Relaxed structures from a DFT study of these cases:
- an O vacancy with added H near the interface of amorphous Al2O3 on amorphous InGaZnO4
- an O vacancy near the interface of amorphous Al2O3 on amorphous InGaZnO4

They can include metastable forms and reference structures, such as a clean host or a free molecule. Learned potentials proposed many of the starting structures, and made any amorphous part.

A periodic cell (Al52Ga20HIn20O157Zn20, charge +3), relaxed in r2SCAN:
270
Lattice="11 0 0 0 11 0 0 0 25.6374" pbc="T T T"
O 7.589 9.489 0.249
Ga 8.293 3.731 0.323
O 0.269 9.922 0.259
In 2.582 3.951 0.515
Zn 6.922 0.252 0.657
Zn 3.543 0.541 0.659
O 5.724 7.181 0.66
Ga 5.706 5.301 1.095
O 9.004 5.292 1.101
In 10.97 6.139 1.139
In 3.593 7.516 1.055
O 1.402 7.72 1.128
In 9.416 9.079 1.094
O 5.883 3.221 1.201
O 3.853 5.389 1.344
O 3.099 2.192 1.645
O 9.055 2.635 1.643
Zn 10.959 2.889 1.637
O 3.357 9.816 1.588
O 0.411 0.973 1.77
Zn 1.483 9.642 1.832
O 0.938 4.452 2.169
O 5.846 0.266 2.352
Ga 5.821 2.087 2.583
O 9.656 7.505 2.566
O 8.833 10.547 2.571
O 6.444 5.536 2.897
Zn 8.513 5.742 2.955
Ga 10.405 0.298 3.135
O 4.372 7.71 3.057
Ga 2.86 1.996 3.433
In 4.343 9.888 3.45
Zn 8.836 2.818 3.537
O 0.429 9.706 3.502
O 1.097 6.7 3.688
O 7.146 2.04 3.897
O 4.614 2.667 3.9
Ga 1.386 4.862 3.935
Zn 5.04 4.665 3.997
Ga 10.778 7.955 3.971
O 2.96 0.348 4.199
Zn 2.925 7.109 4.16
In 6.125 7.315 4.244
In 7.447 10.877 4.219
O 9.374 4.479 4.309
O 1.672 2.998 4.38
O 6.072 9.362 4.478
O 10.124 1.425 4.572
O 3.248 5.179 4.555
Zn 1.633 10.144 5
O 7.973 6.878 5.098
O 2.994 8.807 5.088
Ga 5.729 2.335 5.486
Zn 0.041 3.003 5.579
O 6.181 4.15 5.606
O 8.797 10.081 5.671
O 10.755 8.12 5.784
O 0.875 4.906 5.867
O 6.541 0.799 5.996
In 8.31 4.963 6.009
O 5.101 6.747 6.057
In 2.787 3.996 6.304
O 4.079 2.238 6.553
In 9.849 0.541 6.664
Zn 0.359 6.521 6.704
In 8.772 8.21 6.669
In 3.897 8.166 6.819
O 0.967 10.706 6.768
Zn 2.582 0.942 7.035
O 9.678 2.668 7.045
O 1.444 2.562 7.145
Zn 5.673 5.315 7.282
O 9.507 6.238 7.408
O 4.373 10 7.573
O 1.918 7.647 7.673
In 6.472 10.763 7.755
O 7.438 4.479 7.889
O 7.13 8.767 7.912
Ga 0.899 9.241 7.931
O 3.981 4.42 8.072
O 8.472 0.42 8.32
Ga 4.359 2.584 8.456
In 8.064 2.57 8.527
O 10.192 8.896 8.533
O 6.051 1.863 8.585
In 0.218 3.07 8.734
O 3.307 1.043 8.991
Zn 8.663 5.504 9.032
O 5.626 6.262 9.068
O 10.93 1.056 9.292
Ga 3.922 10.172 9.363
O 1.967 9.704 9.461
O 9.503 3.828 9.702
Zn 2.177 7.518 9.664
In 6.369 8.104 9.701
Zn 1.604 0.568 9.962
O 1.659 3.792 10.047
Ga 4.474 5.163 9.963
O 5.748 10.473 10.003
Ga 9.94 7.897 10.095
O 4.132 8.405 10.088
O 8.268 7.009 10.237
In 9.37 0.138 10.295
O 4.515 3.291 10.362
O 0.418 6.884 10.428
Zn 5.981 1.576 10.548
O 7.938 1.707 10.614
O 3.058 6.141 10.742
Ga 2.873 2.952 11.227
O 9.594 9.314 11.274
O 2.215 1.29 11.634
In 1.142 5.216 11.584
In 9.185 2.927 11.715
Ga 4.322 7.37 11.689
O 5.443 5.864 11.851
Zn 7.527 6.271 11.995
O 5.943 8.461 12.08
Zn 5.687 10.358 12.111
O 10.102 0.857 12.302
O 5.274 1.184 12.295
O 0.084 3.383 12.358
O 8.242 4.594 12.479
O 2.786 4.112 12.642
Ga 0.817 1.342 12.819
Ga 9.666 8.987 13.096
Zn 4.471 4.739 13.228
O 3.338 7.885 13.155
O 8.294 7.721 13.29
Ga 2 9.077 13.287
O 0.396 8.227 13.377
O 0.283 5.579 13.499
Ga 6.046 1.956 13.737
O 7.915 2.136 13.769
O 1.608 10.747 13.809
Ga 6.702 8.408 13.869
O 5.956 3.775 13.964
Al 0.02 3.926 14.129
Al 7.787 4.066 14.094
O 6.338 10.192 14.146
O 0.556 2.147 14.442
Al 0.487 6.888 14.586
O 9.55 9.984 14.628
H 4.037 9.808 14.809
In 9.431 1.096 14.873
O 9.398 3.792 14.956
O 7.44 5.616 15.013
O 4.143 5.715 15.14
O 5.66 7.625 15.236
O 3.258 9.339 15.155
Al 3.713 7.5 15.31
O 5.406 1.432 15.425
O 2.022 6.823 15.396
Al 1.919 10.536 15.627
O 3.106 3.375 15.733
O 10.203 7.243 15.708
O 0.808 4.295 15.773
Al 5.809 5.694 15.792
Al 6.309 10.94 15.763
Al 2.505 5.051 15.914
Al 1.389 2.549 16.086
Al 8.608 6.504 16.067
Al 9.826 9.006 16.173
O 7.935 0.316 16.308
O 2.265 1.054 16.286
O 8.132 8.27 16.295
O 0.534 9.675 16.305
Al 4.599 2.746 16.403
O 10.491 1.922 16.639
O 5.694 4.138 16.74
Al 9.611 3.519 16.781
O 5.519 9.743 16.782
Al 6.503 8.22 16.972
O 8.854 5.152 17.21
O 3.889 7.682 17.232
O 7.959 2.831 17.326
O 6.608 6.398 17.359
Al 7.183 4.383 17.678
O 2.452 5.279 17.695
O 2.746 10.207 17.657
Al 7.88 1.166 17.866
O 4.285 1.971 17.934
Al 4.183 9.321 17.867
O 1.542 2.657 18.014
Al 1.015 9.634 18.047
Al 2.631 1.102 18.161
Al 2.703 6.886 18.331
O 10.145 9.149 18.397
O 10.299 3.57 18.507
O 1.356 7.989 18.509
O 6.438 0.518 18.633
Al 10.869 1.832 18.641
Al 1.165 4.357 18.639
O 6.721 8.504 18.724
O 0.877 0.252 18.783
O 9.307 0.864 18.829
O 0.113 5.79 18.84
Al 9.449 5.097 19.226
Al 7.19 6.803 19.198
Al 10.691 7.473 19.236
O 8.937 6.888 19.294
O 7.442 4.807 19.365
Al 5.101 1.537 19.488
O 4.529 9.352 19.631
Al 9.465 10.306 19.636
Al 6.358 9.975 19.823
O 3.321 0.916 19.887
O 3.44 6.741 19.919
O 1.887 4.276 20.318
O 0.466 1.949 20.416
O 5.99 2.824 20.447
O 5.921 6.413 20.377
O 7.987 10.165 20.499
Al 0.974 0.225 20.702
Al 6.128 4.645 20.835
Al 4.823 7.783 20.759
O 2.063 9.778 20.819
O 5.551 0.372 20.877
O 9.763 4.759 20.939
O 0.108 7.511 20.959
O 10.462 10.352 21.038
Al 3.745 10.498 20.958
Al 2.943 5.501 21.076
Al 1.299 3.029 21.471
O 6.181 8.81 21.451
O 4.363 4.588 21.648
Al 6.598 1.682 21.832
Al 0.043 5.824 21.82
Al 1.651 8.204 21.771
O 3.596 8.255 22.007
Al 7.583 9.629 22.144
O 8.268 2.361 22.247
O 1.806 6.311 22.15
O 7.186 4.876 22.319
Al 8.876 4.222 22.401
O 0.989 0.493 22.506
O 2.682 2.481 22.503
O 0.423 3.998 22.625
O 3.853 10.949 22.761
Al 4.133 3.388 22.94
Al 10.6 10.258 22.856
O 6.973 0.118 22.997
O 9.058 9.095 22.981
O 5.606 2.423 23.13
O 9.781 5.972 23.091
Al 2.45 0.873 23.306
O 0.758 8.879 23.269
O 5.021 6.451 23.598
Al 4.146 7.925 23.637
Al 6.577 5.775 23.734
Al 5.34 10.843 23.743
Al 9.274 7.488 23.777
Al 8.719 1.744 23.868
O 10.002 0.539 24.176
O 9.317 3.558 24.207
O 7.579 7.184 24.203
Al 0.108 3.936 24.331
O 5.367 9.136 24.255
O 4.062 3.485 24.706
O 2.828 8.071 24.761
O 2.13 0.538 24.963
Al 5.72 2.662 25.03
Al 1.043 8.415 25.012
O 6.691 4.611 25.113
O 5.198 0.825 25.23
O 7.51 1.962 25.176
O 1.02 5.147 25.204
O 10.268 7.676 25.242
Al 6.567 8.239 25.218
O 0.564 2.577 25.357
Al 0.43 0.747 25.516

A periodic cell (Al52Ga20HIn20O157Zn20, charge +3), relaxed in r2SCAN:
270
Lattice="11 0 0 0 11 0 0 0 25.6374" pbc="T T T"
Ga 8.324 3.709 0.306
O 7.607 9.471 0.255
O 0.298 9.904 0.264
In 2.614 3.928 0.521
Zn 6.95 0.238 0.641
Zn 3.581 0.494 0.665
O 5.709 7.178 0.658
Ga 5.737 5.297 1.074
O 9.015 5.272 1.083
In 10.981 6.107 1.112
In 3.598 7.487 1.118
In 9.445 9.065 1.063
O 5.9 3.215 1.177
O 1.412 7.702 1.151
O 3.885 5.352 1.397
O 3.135 2.149 1.637
O 9.12 2.596 1.589
Zn 0.015 2.87 1.634
O 3.404 9.786 1.629
O 0.475 0.953 1.772
Zn 1.525 9.643 1.825
O 0.978 4.444 2.157
O 5.886 0.232 2.357
Ga 5.825 2.064 2.536
O 9.697 7.48 2.511
O 8.892 10.52 2.556
O 6.451 5.554 2.868
Zn 8.495 5.763 2.921
Ga 10.462 0.271 3.126
O 4.369 7.693 3.141
Ga 2.875 1.933 3.422
Zn 8.882 2.807 3.475
O 0.49 9.685 3.502
In 4.368 9.869 3.506
O 1.174 6.681 3.707
O 7.176 2.071 3.806
O 4.62 2.641 3.85
Zn 4.998 4.657 3.867
Ga 1.433 4.835 3.926
Ga 10.837 7.923 3.883
O 2.958 0.302 4.241
O 9.417 4.472 4.229
In 7.486 10.899 4.15
O 1.704 2.969 4.342
Zn 2.956 7.105 4.323
In 6.102 7.305 4.332
O 6.112 9.38 4.526
O 10.143 1.385 4.552
O 3.276 5.165 4.608
O 8.005 6.858 5.003
Zn 1.644 10.045 5.062
O 3.072 8.787 5.25
Ga 5.755 2.374 5.417
Zn 0.078 2.913 5.547
O 6.16 4.197 5.487
O 10.78 8.088 5.689
O 8.777 10.08 5.673
O 0.877 4.836 5.842
O 6.704 0.917 5.93
In 8.319 4.932 5.894
O 5.198 6.793 6.247
In 2.793 3.924 6.319
O 4.147 2.218 6.5
Zn 0.329 6.474 6.572
In 8.85 8.171 6.562
In 9.919 0.451 6.675
O 0.989 10.608 6.832
Zn 2.619 0.899 6.986
O 9.722 2.543 7.044
In 3.952 8.182 7.026
O 1.437 2.473 7.094
Zn 5.674 5.14 7.232
O 9.493 6.211 7.344
In 6.579 10.731 7.548
O 1.917 7.535 7.646
O 4.531 10.09 7.589
O 7.521 4.317 7.697
O 7.226 8.757 7.775
O 3.997 4.344 8.082
Ga 1.036 9.179 8.095
O 8.523 0.334 8.37
Ga 4.405 2.517 8.439
In 8.044 2.459 8.491
O 10.295 8.828 8.542
O 6.07 1.697 8.58
In 0.147 3.075 8.655
O 3.278 1.103 8.887
Zn 8.65 5.395 8.947
O 5.973 5.77 9.13
Zn 1.774 6.32 9.127
In 6.543 7.7 9.325
O 2.131 9.797 9.449
Ga 3.98 10.216 9.376
O 10.934 1.167 9.532
O 1.303 4.491 9.531
O 9.356 3.727 9.675
O 4.589 8.314 9.661
Zn 1.688 0.655 9.942
Ga 4.601 5.046 10.086
Ga 10.018 7.906 10.126
O 8.371 6.961 10.181
In 9.36 0.168 10.399
O 4.61 3.185 10.397
O 3.15 6.112 10.534
Zn 5.973 1.53 10.63
O 0.504 6.968 10.602
O 5.206 10.768 10.612
O 7.885 1.645 10.716
Ga 4.152 7.557 11.348
H 1.665 7.928 11.347
O 9.664 9.339 11.299
O 2.162 1.399 11.647
In 1.226 5.082 11.58
In 9.116 2.998 11.716
Ga 3.506 2.602 11.841
O 5.404 6.079 11.782
O 2.442 8.321 11.852
Zn 7.44 6.349 11.966
O 0.013 3.495 12.293
O 8.196 4.7 12.45
Zn 5.048 10.573 12.525
O 10.016 0.996 12.565
O 4.921 1.599 12.59
O 2.973 4.174 12.553
O 4.941 8.621 12.662
Ga 0.817 1.351 12.91
O 7.907 7.954 13.069
Ga 9.511 8.954 13.108
Zn 4.483 5.096 13.278
Ga 1.844 9.152 13.351
O 0.233 8.232 13.513
O 0.585 5.576 13.575
O 7.781 2.302 13.79
Ga 5.951 2.251 13.942
Ga 6.355 8.549 13.87
O 1.475 10.835 13.882
Al 0.088 3.975 14.119
O 5.942 4.088 14.092
Al 7.836 4.223 14.101
O 6.258 10.388 14.142
O 0.974 2.453 14.33
O 9.429 9.985 14.598
Al 0.47 6.899 14.675
In 9.26 1.091 14.798
O 9.45 3.846 14.861
O 2.987 9.097 14.877
O 7.52 5.733 15.053
O 4.114 5.824 15.169
O 5.649 7.679 15.376
O 5.37 1.587 15.559
O 1.965 6.796 15.566
Al 3.645 7.565 15.557
Al 5.841 5.708 15.748
O 10.136 7.234 15.739
Al 1.981 10.454 15.658
Al 6.187 0.027 15.793
O 3.087 3.456 15.812
O 0.688 4.296 15.983
Al 2.413 5.078 16.019
Al 1.413 2.525 16.075
Al 9.812 9.028 16.083
O 7.844 0.353 16.283
O 2.305 1.028 16.288
Al 8.548 6.577 16.26
O 0.47 9.7 16.333
O 10.51 1.9 16.435
O 8.156 8.376 16.392
Al 4.555 2.861 16.543
Al 9.766 3.571 16.695
O 5.699 4.221 16.814
O 5.468 9.796 16.829
Al 6.515 8.296 16.996
O 8.918 5.132 17.239
O 8.025 2.837 17.261
O 6.751 6.448 17.357
O 3.894 7.691 17.361
O 2.719 10.141 17.584
Al 7.253 4.361 17.673
Al 7.891 1.188 17.842
O 2.489 5.263 17.793
Al 4.178 9.341 17.944
O 4.254 2.022 18.024
O 1.53 2.61 18.025
Al 0.961 9.605 18.06
Al 2.621 1.079 18.164
Al 2.692 6.875 18.427
O 10.327 3.525 18.494
O 10.18 9.134 18.54
O 1.357 7.977 18.554
O 6.455 0.551 18.661
Al 10.895 1.812 18.682
Al 1.164 4.326 18.657
O 0.908 0.232 18.803
O 9.334 0.848 18.787
O 6.707 8.525 18.759
O 0.129 5.768 18.891
Al 9.464 5.065 19.224
Al 7.204 6.813 19.198
O 8.947 6.866 19.305
Al 10.694 7.464 19.286
O 7.459 4.777 19.368
Al 5.103 1.53 19.531
O 4.532 9.35 19.687
Al 9.475 10.321 19.675
O 3.324 0.85 19.897
Al 6.37 9.99 19.856
O 3.453 6.74 19.994
O 1.907 4.247 20.339
O 0.48 1.927 20.441
O 5.943 6.403 20.378
O 6.003 2.813 20.476
O 7.995 10.197 20.532
Al 0.997 0.204 20.725
Al 6.157 4.633 20.827
Al 4.851 7.766 20.808
O 2.059 9.745 20.85
O 5.565 0.367 20.913
O 9.78 4.725 20.943
O 0.113 7.485 21.009
Al 3.741 10.456 21.001
Al 2.958 5.471 21.111
O 10.462 10.382 21.083
Al 1.323 3.003 21.488
O 6.212 8.799 21.482
O 4.39 4.574 21.66
Al 6.623 1.67 21.843
Al 0.06 5.791 21.831
Al 1.666 8.177 21.799
O 3.618 8.272 22.044
O 1.825 6.287 22.182
Al 7.613 9.623 22.168
O 8.291 2.344 22.253
O 7.207 4.861 22.317
Al 8.893 4.2 22.404
O 1.02 0.486 22.53
O 2.711 2.466 22.517
O 0.446 3.979 22.631
O 3.874 10.938 22.785
Al 4.162 3.374 22.944
Al 10.629 10.248 22.881
O 7.01 0.11 23.026
O 9.086 9.078 22.999
O 5.629 2.402 23.143
O 9.789 5.937 23.099
Al 2.479 0.865 23.329
O 0.79 8.871 23.292
O 5.05 6.453 23.584
Al 6.601 5.768 23.723
Al 4.165 7.919 23.669
Al 9.295 7.462 23.775
Al 5.367 10.835 23.75
Al 8.738 1.716 23.87
O 10.027 0.52 24.197
O 9.348 3.527 24.209
O 7.599 7.173 24.216
Al 0.138 3.909 24.333
O 5.386 9.134 24.272
O 4.087 3.484 24.709
O 2.854 8.043 24.802
O 2.164 0.501 24.98
Al 5.743 2.652 25.026
Al 1.073 8.392 25.025
O 6.716 4.607 25.102
O 5.224 0.813 25.24
O 7.529 1.948 25.175
O 1.051 5.125 25.198
O 10.3 7.653 25.231
Al 6.579 8.226 25.224
O 0.618 2.555 25.352
Al 0.465 0.729 25.521

A periodic cell (Al52Ga20HIn20O157Zn20, charge +3), relaxed in r2SCAN:
270
Lattice="11 0 0 0 11 0 0 0 25.6374" pbc="T T T"
Ga 8.309 3.721 0.322
O 7.604 9.486 0.259
O 0.291 9.921 0.264
In 2.597 3.94 0.524
Zn 6.942 0.252 0.642
Zn 3.569 0.525 0.66
O 5.721 7.186 0.67
Ga 5.724 5.304 1.086
O 9.014 5.285 1.089
In 10.98 6.126 1.124
In 3.596 7.502 1.091
O 1.411 7.719 1.15
In 9.44 9.086 1.08
O 5.9 3.219 1.195
O 3.872 5.372 1.371
O 3.124 2.173 1.641
O 9.085 2.616 1.622
Zn 10.984 2.878 1.638
O 3.403 9.805 1.602
O 0.454 0.966 1.775
Zn 1.526 9.663 1.819
O 0.962 4.442 2.166
O 5.893 0.251 2.355
O 9.698 7.497 2.524
Ga 5.862 2.074 2.565
O 8.892 10.534 2.578
O 6.454 5.541 2.88
Zn 8.516 5.76 2.935
Ga 10.461 0.286 3.15
O 4.382 7.704 3.098
Ga 2.899 1.953 3.426
Zn 8.899 2.801 3.522
O 0.5 9.701 3.501
In 4.395 9.881 3.463
O 1.158 6.679 3.7
O 7.19 2.052 3.867
O 4.647 2.642 3.877
Zn 5.034 4.643 3.92
Ga 1.422 4.835 3.928
Ga 10.842 7.944 3.895
O 2.993 0.313 4.217
Zn 2.959 7.104 4.25
In 7.509 10.886 4.208
O 9.414 4.485 4.252
In 6.122 7.301 4.277
O 1.73 2.976 4.37
O 6.131 9.363 4.486
O 10.169 1.42 4.568
O 3.284 5.172 4.573
O 8.017 6.868 5.001
Zn 1.678 10.079 5.031
O 3.074 8.784 5.18
Ga 5.785 2.337 5.453
O 6.191 4.166 5.541
Zn 0.109 2.913 5.597
O 8.894 10.099 5.639
O 10.799 8.099 5.704
O 0.891 4.841 5.856
In 8.333 4.957 5.926
O 6.669 0.845 5.983
O 5.215 6.776 6.183
In 2.824 3.93 6.277
O 4.161 2.207 6.525
In 8.836 8.206 6.541
Zn 0.335 6.482 6.569
In 9.949 0.462 6.747
O 1.062 10.627 6.819
In 4.005 8.205 6.922
Zn 2.701 0.879 7.016
O 1.505 2.489 7.135
O 9.779 2.552 7.094
Zn 5.681 5.153 7.24
O 9.506 6.261 7.351
O 4.423 10.135 7.524
O 1.952 7.583 7.62
O 7.178 8.801 7.729
In 6.508 10.808 7.723
O 7.575 4.359 7.76
O 3.962 4.392 8.035
Ga 1.034 9.21 8.039
O 8.497 0.341 8.369
Ga 4.389 2.582 8.45
In 8.107 2.5 8.529
O 10.311 8.847 8.53
O 6.078 1.835 8.593
In 0.274 2.98 8.746
O 3.32 1.09 8.982
Zn 8.764 5.401 8.968
O 5.936 5.842 9.093
O 10.975 0.952 9.287
Zn 1.972 6.721 9.289
In 6.542 7.767 9.318
Ga 4.034 10.196 9.351
O 2.141 9.711 9.509
O 4.528 8.265 9.617
O 9.544 3.756 9.71
Zn 1.68 0.587 9.978
O 1.668 3.813 10.059
Ga 4.656 5.112 10.135
Ga 9.988 7.864 10.068
O 8.331 6.957 10.176
O 0.322 6.63 10.317
O 5.581 10.605 10.274
In 9.388 0.135 10.358
O 4.547 3.266 10.38
Zn 5.967 1.55 10.619
O 7.926 1.695 10.623
O 3.138 6.137 10.623
H 2.264 8.999 10.894
Ga 2.907 2.967 11.252
O 9.711 9.271 11.26
Ga 4.24 7.554 11.374
O 2.178 1.343 11.663
In 1.051 5.135 11.656
In 9.122 2.93 11.759
O 5.411 6.009 11.794
O 2.661 8.651 11.756
Zn 7.484 6.316 11.988
O 10.074 0.884 12.308
Zn 5.311 10.486 12.338
O 5.149 1.372 12.389
O 0.016 3.409 12.402
O 8.238 4.665 12.485
O 2.813 4.207 12.607
O 5.208 8.591 12.557
Ga 0.793 1.33 12.879
O 8.032 7.885 13.122
Ga 9.581 8.967 13.087
Zn 4.46 4.872 13.277
Ga 1.89 9.194 13.31
O 0.317 8.224 13.441
O 0.272 5.583 13.565
Ga 6.028 2.067 13.787
O 7.903 2.218 13.759
Ga 6.488 8.509 13.918
O 1.471 10.841 13.882
O 5.957 3.903 13.987
Al 7.789 4.161 14.115
Al 10.972 3.941 14.193
O 6.41 10.326 14.159
O 0.514 2.203 14.464
Al 0.452 6.909 14.641
O 9.49 9.999 14.591
O 3.008 9.086 14.841
In 9.378 1.105 14.891
O 9.359 3.829 15
O 7.455 5.702 15.045
O 4.138 5.788 15.155
O 1.987 6.748 15.437
O 5.642 7.674 15.376
O 5.429 1.534 15.476
Al 3.648 7.548 15.518
Al 1.988 10.45 15.638
O 3.089 3.397 15.738
O 10.146 7.251 15.733
Al 5.817 5.758 15.814
Al 6.26 10.997 15.781
O 0.757 4.277 15.86
Al 2.457 5.042 15.957
Al 1.361 2.52 16.097
Al 9.806 9.036 16.105
Al 8.557 6.552 16.196
O 7.906 0.347 16.332
O 2.256 1.032 16.278
O 0.477 9.697 16.319
Al 4.586 2.807 16.44
O 8.137 8.344 16.353
O 10.464 1.916 16.661
Al 9.622 3.535 16.811
O 5.682 4.207 16.777
O 5.488 9.793 16.823
Al 6.512 8.29 17.01
O 8.862 5.155 17.268
O 3.864 7.698 17.327
O 7.955 2.847 17.366
O 6.682 6.444 17.387
O 2.723 10.154 17.555
Al 7.182 4.393 17.714
O 2.457 5.278 17.737
Al 7.88 1.178 17.894
Al 4.176 9.349 17.92
O 4.275 2.002 17.953
O 1.538 2.649 18.021
Al 0.964 9.63 18.044
Al 2.621 1.104 18.141
Al 2.669 6.88 18.403
O 10.312 3.571 18.538
O 1.348 8.002 18.543
O 10.159 9.155 18.503
O 6.438 0.534 18.67
Al 10.872 1.824 18.651
Al 1.153 4.35 18.659
O 0.907 0.248 18.791
O 6.709 8.533 18.766
O 9.309 0.866 18.857
O 0.12 5.802 18.877
Al 9.453 5.105 19.247
Al 7.191 6.826 19.229
O 8.936 6.896 19.33
Al 10.687 7.491 19.281
O 7.432 4.818 19.4
Al 5.094 1.547 19.502
O 4.517 9.363 19.671
Al 9.46 10.318 19.683
O 3.329 0.887 19.865
Al 6.355 9.998 19.863
O 3.431 6.746 19.97
O 1.891 4.272 20.336
O 0.476 1.942 20.425
O 5.918 6.428 20.4
O 5.984 2.832 20.463
O 7.982 10.187 20.541
Al 0.979 0.222 20.717
Al 6.132 4.654 20.847
Al 4.821 7.789 20.797
O 5.545 0.387 20.907
O 2.065 9.778 20.85
O 9.767 4.759 20.958
O 0.112 7.508 21.003
Al 3.741 10.503 20.982
Al 2.942 5.493 21.111
O 10.461 10.37 21.077
Al 1.306 3.02 21.482
O 6.179 8.822 21.485
O 4.371 4.593 21.668
Al 6.603 1.688 21.84
Al 0.05 5.816 21.842
Al 1.659 8.202 21.8
O 3.596 8.261 22.041
O 1.811 6.304 22.186
Al 7.591 9.631 22.177
O 8.274 2.361 22.253
O 7.192 4.878 22.33
Al 8.879 4.218 22.413
O 0.998 0.507 22.525
O 2.698 2.479 22.509
O 0.434 3.991 22.634
O 3.858 10.95 22.779
Al 10.614 10.263 22.881
O 6.988 0.124 23.022
Al 4.144 3.388 22.95
O 9.069 9.093 23.004
O 5.617 2.426 23.142
O 9.786 5.958 23.114
Al 2.461 0.878 23.322
O 0.776 8.889 23.291
O 5.033 6.456 23.611
Al 6.588 5.779 23.74
Al 4.155 7.926 23.665
Al 9.284 7.481 23.787
Al 5.35 10.844 23.75
Al 8.725 1.734 23.87
O 10.011 0.535 24.196
O 9.331 3.546 24.213
O 7.588 7.186 24.218
Al 0.12 3.928 24.336
O 5.377 9.141 24.273
O 4.073 3.486 24.716
O 2.841 8.063 24.791
O 2.148 0.528 24.976
Al 5.732 2.663 25.033
Al 1.06 8.41 25.026
O 6.703 4.614 25.115
O 5.213 0.826 25.237
O 7.519 1.96 25.179
O 1.038 5.139 25.204
O 10.289 7.673 25.242
Al 6.574 8.241 25.231
O 0.59 2.572 25.359
Al 0.45 0.746 25.523
